Relaxed surfaces of TmCa2Cu6Ge6 (Fmmm)

Miller indices refer to the conventional cell with roughly a = 5.8 Å, b = 17.3 Å, c = 10.2 Å. A slab's termination, or an adsorbate's site, needn't be the most stable one. Unless it was free, the lattice is the bulk crystal's, which may come from another functional.

A (133) slab (8 Ca, 24 Cu, 24 Ge and 4 Tm atoms), relaxed in r2SCAN:
60
Lattice="10.0192 0 0 -2.6194 9.6706 0 0 0 24.4759" pbc="T T F"
Cu 2.541 0.614 8.047
Ge 5.488 8.523 8.05
Ge 0.646 2.046 8.088
Cu 4.958 3.853 8.059
Ge 3.078 5.37 8.118
Cu 7.442 7.096 8.079
Ca 0.12 5.012 8.349
Ge -0.421 7.997 8.343
Ge 4.658 1.524 8.371
Ca 7.673 1.809 8.36
Ge 7.075 4.816 8.406
Tm 2.593 8.221 8.619
Cu 2.696 3.07 8.777
Cu 5.154 6.295 8.843
Cu -2.419 9.474 8.786
Cu -0.007 2.553 10.419
Cu 4.954 8.975 10.416
Ge 8.118 4.032 10.529
Cu 2.448 5.806 10.49
Ge 0.514 7.248 10.533
Ge 5.664 0.767 10.552
Ca 2.604 0.588 10.933
Ca 5.077 3.762 10.927
Tm 7.517 7.012 10.927
Ge 9.579 0.317 11.189
Ge 2.003 3.592 11.209
Ge 4.487 6.786 11.224
Cu 7.637 1.834 11.561
Cu 0.063 5.079 11.576
Cu 2.514 8.257 11.598
Cu 5.155 1.155 12.915
Cu 7.658 4.404 12.878
Cu 0.089 7.581 12.9
Ge 3.212 2.672 13.287
Ge 5.685 5.874 13.252
Ge -1.85 9.068 13.267
Ca 0.169 2.401 13.543
Tm 2.655 5.648 13.549
Ca 5.095 8.899 13.549
Ge 7.127 2.223 13.924
Ge -0.362 5.412 13.943
Ge 2.054 8.628 13.947
Cu 7.724 6.854 13.986
Cu 2.779 0.437 14.057
Cu 5.218 3.686 14.06
Cu 5.018 6.365 15.633
Cu 2.572 3.186 15.69
Cu -2.543 9.59 15.699
Tm 7.579 4.439 15.857
Ca 5.119 1.181 16.116
Ge 8.134 1.466 16.105
Ge 0.573 4.663 16.133
Ca 0.033 7.648 16.127
Ge 3.097 7.844 16.07
Ge 2.126 0.943 16.388
Cu 0.232 2.376 16.429
Ge 4.684 4.137 16.426
Cu 2.73 5.564 16.397
Ge 7.094 7.29 16.357
Cu 5.215 8.808 16.417

A (101) slab (10 Ca, 30 Cu, 30 Ge and 5 Tm atoms), relaxed in r2SCAN:
75
Lattice="5.8722 0 0 0 17.2206 0 0 0 26.5231" pbc="T T F"
Ge 3.404 0 7.406
Ge 3.41 5.93 7.438
Ge 3.41 11.291 7.438
Ca 4.455 2.931 8.194
Ca 4.455 14.289 8.194
Cu 1.617 7.172 8.42
Cu 1.617 10.049 8.42
Cu 1.668 1.219 8.505
Cu 1.69 4.6 8.473
Tm 4.395 8.61 8.459
Cu 1.69 12.62 8.473
Cu 1.668 16.002 8.505
Ge 5.428 0 8.73
Ge 5.489 5.842 8.711
Ge 5.489 11.378 8.711
Ge 2.005 2.881 10.111
Ge 2.005 14.339 10.111
Ge 1.982 8.61 10.252
Cu 0.155 1.384 10.674
Cu 0.154 4.37 10.66
Cu 0.154 12.85 10.66
Cu 0.155 15.836 10.674
Ca 3.157 5.725 10.827
Cu 0.131 7.143 10.753
Cu 0.131 10.077 10.753
Ca 3.157 11.496 10.827
Tm 3.184 0 10.854
Ge 4.196 2.848 11.313
Ge 4.196 14.373 11.313
Ge 4.164 8.61 11.377
Ge 0.601 0 12.624
Ge 0.584 5.739 12.644
Ge 0.584 11.482 12.644
Cu 4.6 1.438 13.262
Ca 1.664 2.881 13.262
Cu 4.6 4.27 13.262
Cu 4.6 7.181 13.262
Tm 1.664 8.61 13.262
Cu 4.6 10.04 13.262
Cu 4.6 12.951 13.262
Ca 1.664 14.339 13.262
Cu 4.6 15.783 13.262
Ge 2.726 0 13.899
Ge 2.744 5.739 13.879
Ge 2.744 11.482 13.879
Ge 5.035 8.61 15.146
Ge 5.004 2.848 15.21
Ge 5.004 14.373 15.21
Tm 0.143 0 15.669
Ca 0.17 5.725 15.696
Ca 0.17 11.496 15.696
Cu 3.172 1.384 15.849
Cu 3.197 7.143 15.77
Cu 3.197 10.077 15.77
Cu 3.172 15.836 15.849
Cu 3.173 4.37 15.863
Cu 3.173 12.85 15.863
Ge 1.345 8.61 16.271
Ge 1.322 2.881 16.413
Ge 1.322 14.339 16.413
Ge 3.771 0 17.793
Ge 3.711 5.842 17.812
Ge 3.711 11.378 17.812
Cu 1.659 1.219 18.018
Cu 1.659 16.002 18.018
Cu 1.638 4.6 18.05
Cu 1.71 7.172 18.103
Tm 4.804 8.61 18.064
Cu 1.71 10.049 18.103
Cu 1.638 12.62 18.05
Ca 4.744 2.931 18.329
Ca 4.744 14.289 18.329
Ge 5.796 0 19.118
Ge 5.79 5.93 19.085
Ge 5.79 11.291 19.085

A (031) slab (10 Ca, 30 Cu, 30 Ge and 5 Tm atoms), relaxed in r2SCAN:
75
Lattice="5.7403 0 0 0 17.6164 0 0 0 26.5824" pbc="T T F"
Ge 0 3.69 7.4
Ge 0 9.532 7.486
Ge 0 15.426 7.488
Ca 2.87 10.592 8.21
Ca 2.87 16.458 8.277
Cu 1.256 1.955 8.487
Cu 4.485 1.955 8.487
Tm 2.87 4.647 8.461
Cu 1.257 7.774 8.486
Cu 4.483 7.774 8.486
Cu 1.243 13.659 8.537
Cu 4.497 13.659 8.537
Ge 0 5.718 8.701
Ge 0 11.582 8.796
Ge 0 17.505 8.752
Ge 2.87 2.262 10.178
Ge 2.87 8.137 10.151
Ge 2.87 13.997 10.223
Cu 1.385 0.418 10.743
Cu 4.355 0.418 10.743
Cu 1.386 6.288 10.682
Cu 4.355 6.288 10.682
Cu 1.395 12.134 10.753
Cu 4.345 12.134 10.753
Ca 0 3.406 10.887
Tm 0 9.296 10.852
Ca 0 15.187 10.86
Ge 2.87 10.292 11.32
Ge 2.87 4.469 11.369
Ge 2.87 16.194 11.396
Ge 0 6.736 12.619
Ge 0 0.819 12.714
Ge 0 12.608 12.67
Cu 1.467 10.753 13.243
Cu 4.273 10.753 13.243
Ca 2.87 1.935 13.305
Cu 1.428 4.861 13.291
Cu 4.312 4.861 13.291
Ca 2.87 7.786 13.277
Tm 2.87 13.669 13.291
Cu 1.467 16.585 13.34
Cu 4.273 16.585 13.34
Ge 0 8.903 13.869
Ge 0 14.73 13.912
Ge 0 2.985 13.964
Ge 2.87 5.252 15.213
Ge 2.87 11.144 15.187
Ge 2.87 17.045 15.263
Tm 0 0.425 15.731
Ca 0 6.316 15.695
Ca 0 12.15 15.722
Cu 1.385 9.303 15.839
Cu 4.355 9.303 15.839
Cu 1.395 15.204 15.83
Cu 4.345 15.204 15.83
Cu 1.386 3.434 15.9
Cu 4.355 3.434 15.9
Ge 2.87 1.584 16.431
Ge 2.87 7.46 16.404
Ge 2.87 13.341 16.359
Ge 0 9.833 17.83
Ge 0 15.756 17.786
Ge 0 4.003 17.881
Cu 1.243 13.679 18.045
Cu 4.497 13.679 18.045
Cu 1.257 1.948 18.096
Cu 4.483 1.948 18.096
Tm 2.87 5.075 18.121
Cu 1.256 7.766 18.096
Cu 4.485 7.766 18.096
Ca 2.87 10.88 18.306
Ca 2.87 16.746 18.372
Ge 0 0.19 19.096
Ge 0 11.912 19.094
Ge 0 6.032 19.182

A (113) slab (8 Ca, 24 Cu, 24 Ge and 4 Tm atoms), relaxed in r2SCAN with the first 22 atoms held:
60
Lattice="9.0761 0 0 -2.7229 9.6421 0 0 0 26.7235" pbc="T T F"
Ge 5.446 7.149 11.383
Ge 3.663 2.782 11.533
Cu 2.723 0.531 11.687
Ca 2.699 5.73 11.924
Cu 5.476 1.308 12.174
Ge 1.847 8.708 12.334
Ge -0.032 4.302 12.486
Cu 8.138 2.06 12.646
Ca -0.884 7.281 12.896
Cu 1.815 2.837 13.133
Ge 0.875 0.586 13.287
Ge 5.446 5.861 13.437
Cu 4.569 3.615 13.621
Tm 4.538 8.812 13.857
Cu 7.23 4.367 14.092
Ge 6.353 2.12 14.276
Ge 1.847 7.396 14.426
Cu 0.908 5.144 14.58
Ca 3.607 0.701 14.817
Cu 3.661 5.922 15.068
Ge 2.755 3.68 15.227
Ge -1.848 8.915 15.379
Ge 6.419 6.293 7.832
Ge 7.359 2.268 8.219
Cu 5.66 3.989 8.22
Cu -1.116 4.577 8.532
Tm 5.452 9.036 8.506
Ge 2.855 7.847 8.719
Ca 4.566 1.014 9.053
Cu 1.978 5.678 9.132
Ge 3.58 3.919 9.281
Cu 4.507 6.161 9.267
Ge -0.925 9.383 9.498
Cu -1.725 7.161 9.89
Ca 0.922 2.6 9.977
Cu 0.885 7.864 10.179
Ge -0.029 5.571 10.349
Ge 7.269 1.317 10.532
Cu 3.703 8.709 10.883
Tm 6.325 4.172 11.037
Cu 6.354 9.399 11.245
Cu 6.28 6.679 15.535
Ca 0.038 2.305 15.706
Cu -0.03 7.421 15.919
Ge -0.949 5.197 16.189
Ge 6.379 0.815 16.365
Tm 5.465 3.838 16.625
Cu 2.767 8.186 16.566
Cu 5.282 8.775 16.806
Ge 4.509 6.559 17.275
Cu 1.935 0.345 17.507
Ge 2.868 2.621 17.545
Cu 4.428 0.851 17.635
Ca 1.723 5.438 17.694
Ge 0.852 8.306 18.044
Cu 7.339 1.931 18.184
Cu 0.688 2.509 18.486
Ge -1.095 4.157 18.468
Ca -1.845 7.051 18.532
Ge 8.951 0.263 18.692

A (133) slab with H2O added as an adsorbate (8 Ca, 24 Cu, 24 Ge, 2 H, 1 O and 4 Tm atoms), relaxed in r2SCAN with the first 30 atoms held:
63
Lattice="-2.6194 9.6706 0 -10.0192 0 0 0 0 24.4759" pbc="T T F"
Cu -7.478 0.614 6.797
Ge -9.373 2.046 6.838
Cu -5.062 3.853 6.809
Cu -2.578 7.096 6.829
Ge -4.531 8.523 6.8
Ge -6.941 5.37 6.868
Ge -5.362 1.524 7.121
Ca -2.346 1.809 7.11
Ca -9.899 5.012 7.099
Ge -10.44 7.997 7.093
Ge -2.944 4.816 7.156
Tm -7.426 8.221 7.369
Cu -7.323 3.07 7.527
Cu -12.438 9.474 7.536
Cu -4.865 6.295 7.593
Cu -10.026 2.552 9.169
Cu -7.571 5.806 9.24
Cu -5.065 8.975 9.166
Ge -4.355 0.767 9.302
Ge -1.901 4.032 9.279
Ge -9.505 7.248 9.283
Ca -7.415 0.588 9.683
Ca -4.943 3.762 9.677
Tm -2.502 7.012 9.677
Ge -0.44 0.317 9.939
Ge -8.016 3.592 9.959
Ge -5.532 6.786 9.974
Cu -2.383 1.834 10.311
Cu -9.956 5.079 10.326
Cu -7.505 8.257 10.348
Cu -2.359 4.401 11.622
Cu -9.928 7.572 11.642
Cu -4.852 1.158 11.653
Ge -6.797 2.668 12.02
Ge -4.328 5.868 11.99
Ge -11.861 9.068 12.005
Ca -9.851 2.405 12.284
Tm -7.371 5.651 12.296
Ca -4.926 8.9 12.293
Ge -2.9 2.246 12.681
Ge -10.395 5.411 12.692
Cu -2.306 6.864 12.746
Ge -7.976 8.633 12.687
Cu -7.256 0.451 12.827
Cu -4.821 3.708 12.858
Cu -7.434 3.168 14.4
Cu -4.987 6.34 14.366
Cu -12.54 9.584 14.411
Tm -2.427 4.448 14.729
Ca -4.893 1.165 14.839
Ge -1.856 1.436 14.818
Ge -9.414 4.642 14.846
Ge -6.913 7.833 14.801
Ca -9.975 7.64 14.868
Cu -7.277 5.556 15.146
Ge -2.914 7.301 15.103
Ge -7.865 0.923 15.164
Cu -9.758 2.353 15.164
Ge -5.351 4.116 15.214
Cu -4.798 8.792 15.156
O -2.349 4.164 17.074
H -2.023 3.26 17.198
H -3.264 4.165 17.388

A (133) slab with H2O added as an adsorbate (8 Ca, 24 Cu, 24 Ge, 2 H, 1 O and 4 Tm atoms), relaxed in r2SCAN with the first 30 atoms held:
63
Lattice="-2.6194 9.6706 0 -10.0192 0 0 0 0 24.4759" pbc="T T F"
Cu -7.478 0.614 6.797
Ge -9.373 2.046 6.838
Cu -5.062 3.853 6.809
Cu -2.578 7.096 6.829
Ge -4.531 8.523 6.8
Ge -6.941 5.37 6.868
Ge -5.362 1.524 7.121
Ca -2.346 1.809 7.11
Ca -9.899 5.012 7.099
Ge -10.44 7.997 7.093
Ge -2.944 4.816 7.156
Tm -7.426 8.221 7.369
Cu -7.323 3.07 7.527
Cu -12.438 9.474 7.536
Cu -4.865 6.295 7.593
Cu -10.026 2.552 9.169
Cu -7.571 5.806 9.24
Cu -5.065 8.975 9.166
Ge -4.355 0.767 9.302
Ge -1.901 4.032 9.279
Ge -9.505 7.248 9.283
Ca -7.415 0.588 9.683
Ca -4.943 3.762 9.677
Tm -2.502 7.012 9.677
Ge -0.44 0.317 9.939
Ge -8.016 3.592 9.959
Ge -5.532 6.786 9.974
Cu -2.383 1.834 10.311
Cu -9.956 5.079 10.326
Cu -7.505 8.257 10.348
Cu -2.354 4.405 11.618
Cu -9.928 7.586 11.646
Cu -4.861 1.154 11.653
Ge -6.803 2.67 12.034
Ge -4.326 5.869 11.986
Ge -11.866 9.074 12.015
Ca -9.848 2.407 12.29
Tm -7.37 5.657 12.293
Ca -4.925 8.899 12.293
Ge -2.9 2.231 12.667
Ge -10.391 5.43 12.695
Ge -7.968 8.629 12.693
Cu -7.242 0.439 12.813
Cu -4.815 3.699 12.83
Cu -2.312 6.876 12.765
Cu -4.991 6.353 14.346
Cu -7.43 3.195 14.419
Cu -12.559 9.581 14.437
Tm -2.439 4.433 14.601
Ge -1.878 1.459 14.839
Ge -6.903 7.836 14.8
Ca -4.895 1.179 14.854
Ge -9.422 4.65 14.855
Ca -9.967 7.659 14.97
Ge -7.89 0.959 15.123
Cu -7.269 5.558 15.144
Ge -2.927 7.275 15.128
Cu -9.786 2.373 15.175
Ge -5.315 4.132 15.199
Cu -4.796 8.803 15.162
O -10.037 7.339 17.362
H -9.665 6.465 17.535
H -10.968 7.274 17.61

A (133) slab with NH3 added as an adsorbate (8 Ca, 24 Cu, 24 Ge, 3 H, 1 N and 4 Tm atoms), relaxed in r2SCAN with the first 30 atoms held:
64
Lattice="-2.6194 9.6706 0 -10.0192 0 0 0 0 24.4759" pbc="T T F"
Cu -7.478 0.614 6.797
Ge -9.373 2.046 6.838
Cu -5.062 3.853 6.809
Cu -2.578 7.096 6.829
Ge -4.531 8.523 6.8
Ge -6.941 5.37 6.868
Ge -5.362 1.524 7.121
Ca -2.346 1.809 7.11
Ca -9.899 5.012 7.099
Ge -10.44 7.997 7.093
Ge -2.944 4.816 7.156
Tm -7.426 8.221 7.369
Cu -7.323 3.07 7.527
Cu -12.438 9.474 7.536
Cu -4.865 6.295 7.593
Cu -10.026 2.552 9.169
Cu -7.571 5.806 9.24
Cu -5.065 8.975 9.166
Ge -4.355 0.767 9.302
Ge -1.901 4.032 9.279
Ge -9.505 7.248 9.283
Ca -7.415 0.588 9.683
Ca -4.943 3.762 9.677
Tm -2.502 7.012 9.677
Ge -0.44 0.317 9.939
Ge -8.016 3.592 9.959
Ge -5.532 6.786 9.974
Cu -2.383 1.834 10.311
Cu -9.956 5.079 10.326
Cu -7.505 8.257 10.348
Cu -2.362 4.403 11.62
Cu -9.93 7.571 11.641
Cu -4.854 1.162 11.651
Ge -6.801 2.669 12.022
Ge -4.331 5.868 11.99
Ge -11.862 9.067 12.002
Ca -9.853 2.407 12.287
Tm -7.375 5.655 12.295
Ca -4.928 8.903 12.292
Ge -2.899 2.245 12.677
Ge -10.406 5.414 12.695
Ge -7.977 8.639 12.684
Cu -7.261 0.454 12.832
Cu -4.819 3.704 12.845
Cu -2.316 6.869 12.758
Cu -7.436 3.172 14.4
Cu -4.98 6.35 14.37
Cu -12.54 9.589 14.407
Ca -4.893 1.169 14.835
Ge -1.86 1.444 14.815
Tm -2.436 4.439 14.756
Ge -9.412 4.649 14.846
Ca -9.972 7.65 14.848
Ge -6.91 7.838 14.798
Cu -7.273 5.561 15.144
Ge -2.907 7.308 15.117
Ge -7.867 0.928 15.17
Cu -9.76 2.358 15.163
Ge -5.349 4.12 15.201
Cu -4.795 8.798 15.158
N -2.298 4.332 17.178
H -2.424 3.38 17.503
H -1.393 4.651 17.507
H -3.012 4.91 17.609

A (133) slab with NH3 added as an adsorbate (8 Ca, 24 Cu, 24 Ge, 3 H, 1 N and 4 Tm atoms), relaxed in r2SCAN with the first 30 atoms held:
64
Lattice="-2.6194 9.6706 0 -10.0192 0 0 0 0 24.4759" pbc="T T F"
Cu -7.478 0.614 6.797
Ge -9.373 2.046 6.838
Cu -5.062 3.853 6.809
Cu -2.578 7.096 6.829
Ge -4.531 8.523 6.8
Ge -6.941 5.37 6.868
Ge -5.362 1.524 7.121
Ca -2.346 1.809 7.11
Ca -9.899 5.012 7.099
Ge -10.44 7.997 7.093
Ge -2.944 4.816 7.156
Tm -7.426 8.221 7.369
Cu -7.323 3.07 7.527
Cu -12.438 9.474 7.536
Cu -4.865 6.295 7.593
Cu -10.026 2.552 9.169
Cu -7.571 5.806 9.24
Cu -5.065 8.975 9.166
Ge -4.355 0.767 9.302
Ge -1.901 4.032 9.279
Ge -9.505 7.248 9.283
Ca -7.415 0.588 9.683
Ca -4.943 3.762 9.677
Tm -2.502 7.012 9.677
Ge -0.44 0.317 9.939
Ge -8.016 3.592 9.959
Ge -5.532 6.786 9.974
Cu -2.383 1.834 10.311
Cu -9.956 5.079 10.326
Cu -7.505 8.257 10.348
Cu -2.352 4.406 11.617
Cu -9.929 7.583 11.646
Cu -4.861 1.153 11.652
Ge -6.803 2.667 12.032
Ge -4.325 5.87 11.989
Ge -11.866 9.072 12.013
Ca -9.846 2.405 12.291
Tm -7.369 5.658 12.293
Ca -4.926 8.899 12.292
Ge -2.898 2.233 12.666
Ge -10.386 5.425 12.695
Ge -7.975 8.631 12.696
Cu -7.254 0.442 12.832
Cu -4.816 3.7 12.829
Cu -2.305 6.869 12.753
Cu -4.989 6.353 14.349
Cu -7.428 3.192 14.414
Cu -12.547 9.585 14.434
Tm -2.436 4.434 14.599
Ca -4.89 1.182 14.837
Ge -1.873 1.46 14.838
Ge -6.899 7.838 14.801
Ge -9.421 4.65 14.861
Ca -9.968 7.646 14.995
Ge -7.88 0.959 15.149
Cu -7.266 5.558 15.14
Ge -2.921 7.277 15.116
Cu -9.78 2.371 15.179
Ge -5.313 4.13 15.199
Cu -4.789 8.804 15.159
N -9.934 7.577 17.485
H -10.172 6.644 17.805
H -9.03 7.806 17.883
H -10.613 8.216 17.885
